Relaxed structures from a DFT study of interstitial F in amorphous In2O3

They can include metastable forms and reference structures, such as a clean host or a free molecule. Learned potentials proposed many of the starting structures, and made any amorphous part.

A periodic cell (FIn72O108, charge -1), relaxed in r2SCAN:
181
Lattice="13.4645 0 0 0 13.4645 0 0 0 13.4645" pbc="T T T"
O 0.598 4.323 0.104
O 8.419 1.674 0.248
O 2.83 1.963 0.177
In 7.114 0.017 0.267
In 0.91 0.707 0.328
In 7.72 5.111 0.307
In 13.436 6.518 0.319
In 10.43 1.034 0.423
In 4.744 3.004 0.553
O 11.502 5.65 0.573
O 4.228 7.934 0.648
O 5.59 11.946 0.619
In 3.901 13.417 0.554
In 10.438 7.538 0.749
In 8.952 10.59 0.705
In 3.343 6.04 0.934
In 6.359 7.817 0.938
O 12.458 8.255 0.967
O 2.04 12.501 0.973
O 12.375 0.365 1.078
O 11.362 2.893 1.17
O 9.967 12.479 1.199
O 8.434 6.987 1.279
O 5.94 5.764 1.446
O 13.02 10.95 1.642
O 2.045 9.243 1.894
O 10.169 9.398 1.874
O 3.478 4.148 1.999
O 1.318 6.009 2.037
In 1.335 3.872 2.109
O 8.819 4.426 2.084
O 0.961 1.8 2.247
O 7.232 0.438 2.34
O 6.048 2.995 2.275
In 11.004 4.645 2.361
O 4.05 0.808 2.489
In 8.188 2.494 2.461
In 11.739 12.334 2.463
O 5.909 9.028 2.628
In 5.941 11.117 2.571
In 1.671 11.211 2.576
O 8.032 11.07 2.692
O 9.989 1.315 2.772
In 12.285 1.835 2.822
In 12.447 9.197 2.803
In 3.882 8.809 2.939
O 3.854 10.988 3.097
In 5.219 4.94 3.197
O 10.634 6.536 3.234
O 3.802 6.674 3.186
In 8.89 12.993 3.233
O 12.852 3.873 3.271
In 8.529 6.314 3.299
In 5.704 1.251 3.677
In 2.415 1.248 3.754
O 12.551 0.13 3.913
In 1.827 6.921 3.854
In 9.325 9.75 3.908
O 10.428 11.691 3.995
O 0.025 7.864 4.122
O 1.95 12.719 4.127
O 0.179 10.733 4.216
O 5.928 12.473 4.274
F 10.212 4.085 4.379
O 6.956 5.607 4.401
O 8.195 8.091 4.353
O 7.426 2.244 4.535
O 11.198 9.111 4.512
O 1.872 3.093 4.55
O 2.67 8.808 4.798
In 3.882 12.141 4.868
O 4.912 3.925 4.989
In 11.598 7.152 5.055
O 4.177 0.836 5.197
In 0.057 3.889 5.312
In 0.129 12.568 5.39
O 8.583 13.166 5.395
O 1.614 5.567 5.467
O 5.642 9.978 5.615
In 6.919 4.029 5.743
In 0.626 9.356 5.733
In 6.75 8.19 5.772
In 6.931 11.658 5.925
In 3.137 4.112 5.957
O 12.373 5.444 6.043
O 8.636 10.507 6.016
In 10.282 12.052 6.089
O 12.051 2.664 6.164
In 8.379 1.495 6.395
O 1.219 0.536 6.503
In 10.669 4.292 6.538
O 10.027 6.528 6.626
O 5.011 7.337 6.575
In 3.876 9.181 6.599
O 8.806 3.492 6.756
O 12.861 7.955 6.773
O 3.437 11.493 6.778
O 11.978 13.087 6.794
O 6.488 2.254 7.134
In 4.742 1.114 7.192
O 0.529 11.046 7.231
In 1.192 6.556 7.281
O 1.939 8.543 7.343
O 3.562 2.762 7.428
In 13.09 1.48 7.566
O 6.86 5.194 7.605
O 10.826 10.733 7.574
O 6.194 12.715 7.592
O 7.72 8.327 7.657
O 2.982 5.43 7.818
O 0.743 3.404 7.977
In 1.949 12.693 7.982
In 8.504 6.475 8.06
In 11.59 7.029 8.143
O 8.964 0.599 8.18
In 9.107 9.793 8.172
In 4.974 6.076 8.252
O 4.613 9.609 8.535
In 12.293 11.752 8.607
O 10.92 5.019 8.669
O 3.79 0.124 8.776
In 4.663 11.62 8.767
In 6.874 3.338 8.893
O 0.001 6.351 8.973
In 1.206 9.607 9.023
In 2.701 3.644 9.071
O 0.265 13.386 9.104
O 10.348 8.296 9.245
O 12.026 2.148 9.325
In 12.886 4.221 9.406
In 7.407 13.169 9.411
O 2.425 11.267 9.537
O 5.154 4.298 9.58
O 8.541 11.267 9.579
In 10.104 1.429 9.769
O 8.743 3.177 9.921
O 12.816 10.047 9.858
O 6.392 1.606 10.095
O 8.355 6.264 10.096
O 11.197 12.901 10.109
O 4.808 6.805 10.176
O 2.275 8.281 10.22
In 4.382 8.768 10.408
O 5.742 12.279 10.524
O 1.404 4.628 10.562
O 3.147 2.414 10.657
In 9.855 4.919 10.674
In 4.549 0.876 10.845
O 6.451 9.257 10.793
In 12.812 0.674 10.907
In 1.134 6.709 10.88
O 8.668 0.465 11.036
In 11.461 8.752 11.031
O 11.848 4.59 11.163
In 9.648 11.982 11.206
In 5.332 5.254 11.484
In 7.885 7.931 11.457
In 2.169 11.597 11.59
O 12.832 7.365 11.74
In 7.874 2.476 11.813
O 11.077 1.649 11.963
O 3.935 10.116 12.028
O 3.343 13.146 12.006
O 0.323 2.038 12.193
In 2.062 3.361 12.203
O 9.847 7.938 12.191
In 6.096 10.8 12.18
O 0.263 12.673 12.172
O 10.919 10.587 12.252
O 1.084 10.04 12.407
O 9.086 4.207 12.465
O 6.691 6.587 12.503
O 6.364 3.742 12.645
O 8.046 11.866 12.684
In 12.183 3.485 12.825
O 3.77 4.659 12.778
O 1.898 6.953 12.923
O 5.481 1.134 13.016
In 12.828 10.955 13.024
In 2.573 8.942 13.312
O 7.347 9.39 13.384

A periodic cell (FIn72O108, charge -1), relaxed in HSE06:
181
Lattice="13.4645 0 0 0 13.4645 0 0 0 13.4645" pbc="T T T"
O 0.579 4.32 0.081
O 8.406 1.659 0.226
O 2.833 1.976 0.168
In 7.098 0.02 0.271
In 0.905 0.708 0.32
In 7.72 5.112 0.307
In 13.399 6.53 0.32
In 10.41 1.036 0.436
In 4.742 3.019 0.549
O 11.473 5.701 0.605
O 4.219 7.886 0.587
O 5.581 11.96 0.633
In 3.899 13.436 0.55
In 10.418 7.577 0.728
In 8.882 10.602 0.745
In 3.302 6.044 0.93
In 6.33 7.812 0.929
O 12.44 8.268 0.988
O 2.043 12.534 0.993
O 12.368 0.369 1.073
O 11.361 2.901 1.151
O 9.958 12.471 1.205
O 8.432 6.99 1.269
O 5.966 5.772 1.462
O 13.013 10.963 1.655
O 2.082 9.286 1.879
O 10.117 9.404 1.863
O 3.458 4.161 1.987
O 1.292 6.002 2.038
In 1.317 3.875 2.055
O 8.81 4.414 2.07
O 0.963 1.812 2.226
O 7.235 0.448 2.338
O 6.025 2.991 2.278
In 10.982 4.644 2.349
O 4.048 0.809 2.49
In 8.172 2.502 2.476
In 11.722 12.343 2.454
O 5.849 9.046 2.592
In 5.91 11.121 2.576
In 1.683 11.235 2.581
O 9.97 1.31 2.738
O 8.001 11.081 2.719
In 12.284 1.834 2.789
In 12.472 9.206 2.809
In 3.853 8.815 2.974
O 3.838 10.994 3.15
O 12.863 3.859 3.225
In 5.212 4.944 3.188
O 3.773 6.682 3.162
In 8.884 12.997 3.229
In 8.502 6.336 3.28
O 10.592 6.481 3.3
In 5.703 1.236 3.666
In 2.415 1.265 3.721
O 12.543 0.137 3.891
In 1.816 6.887 3.864
In 9.319 9.747 3.905
O 10.418 11.691 3.987
O 0.041 7.874 4.117
O 1.947 12.753 4.123
O 0.213 10.736 4.231
F 10.292 3.935 4.338
O 5.915 12.472 4.279
O 6.977 5.551 4.36
O 8.157 8.107 4.353
O 7.396 2.235 4.538
O 11.193 9.094 4.472
O 1.863 3.062 4.588
O 2.678 8.771 4.827
In 3.868 12.175 4.884
O 4.896 3.996 5.007
In 11.606 7.152 5.047
O 4.189 0.852 5.201
In 0.037 3.887 5.249
In 0.126 12.585 5.376
O 8.596 13.182 5.391
O 1.607 5.553 5.486
In 6.91 4.03 5.739
In 0.641 9.351 5.742
O 5.649 9.997 5.657
In 6.782 8.258 5.83
In 6.934 11.679 5.921
In 3.124 4.089 5.967
O 12.35 5.423 5.976
O 8.626 10.52 6.01
In 10.284 12.056 6.071
O 12.103 2.679 6.203
In 8.364 1.5 6.394
O 1.21 0.511 6.526
In 10.682 4.275 6.519
O 10.044 6.518 6.65
O 5.061 7.37 6.63
In 3.888 9.182 6.616
O 8.819 3.488 6.703
O 12.879 7.923 6.755
O 3.439 11.5 6.777
O 11.982 13.075 6.772
O 6.485 2.261 7.142
In 4.737 1.123 7.193
O 0.538 11.034 7.228
In 1.224 6.562 7.294
O 3.581 2.775 7.449
O 1.948 8.544 7.356
In 13.105 1.472 7.589
O 6.877 5.186 7.607
O 10.822 10.757 7.56
O 6.202 12.714 7.594
O 7.779 8.336 7.677
O 2.994 5.418 7.822
In 8.509 6.463 8.05
In 1.945 12.675 7.984
O 0.756 3.347 8.075
In 11.607 7.009 8.139
O 8.933 0.613 8.18
In 9.144 9.8 8.192
In 4.985 6.058 8.261
O 4.587 9.633 8.555
In 12.304 11.743 8.593
O 10.953 4.992 8.658
O 3.794 0.122 8.766
In 4.671 11.635 8.761
In 6.869 3.319 8.902
O 0.014 6.33 8.959
In 1.229 9.609 9.033
In 2.678 3.634 9.078
O 0.259 13.369 9.105
O 10.413 8.315 9.23
O 12.008 2.12 9.336
In 12.882 4.207 9.421
In 7.411 13.157 9.421
O 2.419 11.275 9.544
O 5.203 4.315 9.601
O 8.562 11.262 9.59
In 10.098 1.401 9.757
O 12.84 10.046 9.829
O 8.735 3.158 9.916
O 6.392 1.596 10.114
O 8.429 6.286 10.082
O 11.196 12.888 10.095
O 4.817 6.805 10.172
O 2.273 8.272 10.231
In 4.392 8.761 10.407
O 5.752 12.265 10.515
O 1.414 4.645 10.581
O 3.172 2.433 10.661
In 9.857 4.88 10.656
In 4.548 0.881 10.847
O 6.458 9.24 10.815
In 12.802 0.649 10.904
In 1.12 6.714 10.89
O 8.679 0.452 11.024
In 11.476 8.777 11.022
O 11.834 4.55 11.17
In 9.659 11.978 11.215
In 5.327 5.263 11.497
In 7.891 7.915 11.451
In 2.187 11.599 11.588
O 12.816 7.37 11.73
In 7.863 2.48 11.815
O 11.092 1.611 11.985
O 3.945 10.105 12.018
O 3.364 13.137 12.005
O 0.34 2.02 12.175
In 2.069 3.363 12.195
O 9.831 8.026 12.192
O 10.989 10.615 12.202
In 6.094 10.792 12.18
O 0.281 12.679 12.176
O 9.052 4.212 12.438
O 1.109 10.069 12.434
O 6.706 6.578 12.495
O 6.355 3.745 12.653
O 8.043 11.868 12.694
In 12.203 3.424 12.802
O 3.765 4.672 12.78
O 1.851 6.966 12.94
O 5.474 1.138 13.026
In 12.852 10.976 13.036
In 2.583 8.937 13.307
O 7.296 9.412 13.42
